Relaxed surfaces of Cu2CdGeSe2S2 (Pmn21)

Miller indices refer to the conventional cell with roughly a = 7.8 Å, b = 6.7 Å, c = 6.5 Å. A slab's termination, or an adsorbate's site, needn't be the most stable one. Unless it was free, the lattice is the bulk crystal's, which may come from another functional.

A (010) slab (4 Cd, 8 Cu, 4 Ge, 8 S and 8 Se atoms), relaxed in r2SCAN:
32
Lattice="6.4628 0 0 0 7.8744 0 0 0 25.7866" pbc="T T F"
S 0.87 1.794 7.162
S 0.87 6.081 7.162
Cu 2.93 1.961 7.869
Cu 2.93 5.914 7.869
Se 4.199 0 7.974
Ge 0.127 0 8.278
Cd 0.245 3.937 8.394
Se 4.01 3.937 8.51
Cd 3.34 0 10.515
Se 0.679 0 10.615
Ge 3.336 3.937 10.81
Se 0.957 3.937 10.938
Cu 6.404 1.96 11.857
S 4.134 2.104 11.854
S 4.134 5.771 11.854
Cu 6.404 5.914 11.857
S 0.903 1.834 13.932
Cu 3.173 1.977 13.929
Cu 3.173 5.898 13.929
S 0.903 6.041 13.932
Se 4.188 0 14.849
Ge 0.104 0 14.976
Se 3.91 3.937 15.171
Cd 0.109 3.937 15.272
Se 0.779 0 17.276
Cd 3.477 0 17.393
Ge 3.358 3.937 17.508
Se 0.967 3.937 17.813
Cu 6.161 1.976 17.917
Cu 6.161 5.898 17.917
S 4.102 2.143 18.624
S 4.102 5.731 18.624

A (110) slab (4 Cd, 8 Cu, 4 Ge, 8 S and 8 Se atoms), relaxed in r2SCAN:
32
Lattice="6.4628 0 0 0 10.3601 0 0 0 23.7574" pbc="T T F"
Se 3.894 0.258 7.138
S 0.97 7.949 7.736
Cd 6.31 10.147 7.908
Cu 3.04 8.655 8.086
S 4.073 3.724 8.503
Ge 3.369 1.695 8.979
Se 0.971 1.856 8.974
Cu 6.13 3.834 9.193
Se 4.231 7.182 9.474
Ge 0.148 7.339 9.732
Cu 3.261 5.056 10.126
S 0.987 5.296 10.164
Cu 6.424 0.917 10.965
S 4.146 0.963 10.992
Cd 3.356 8.888 11.297
Se 0.703 8.954 11.404
Se 3.934 4.398 12.353
Cd 0.125 4.464 12.461
S 0.915 2.029 12.765
Cu 3.193 2.075 12.792
S 4.218 8.056 13.593
Cu 0.029 8.297 13.632
Ge 3.379 6.013 14.026
Se 1 6.171 14.284
Cu 2.899 9.518 14.564
Se 4.203 1.136 14.784
Ge 0.138 1.297 14.779
S 0.842 9.629 15.254
Cu 6.272 4.698 15.672
Cd 3.078 3.205 15.849
S 4.202 5.404 16.022
Se 0.663 2.734 16.62
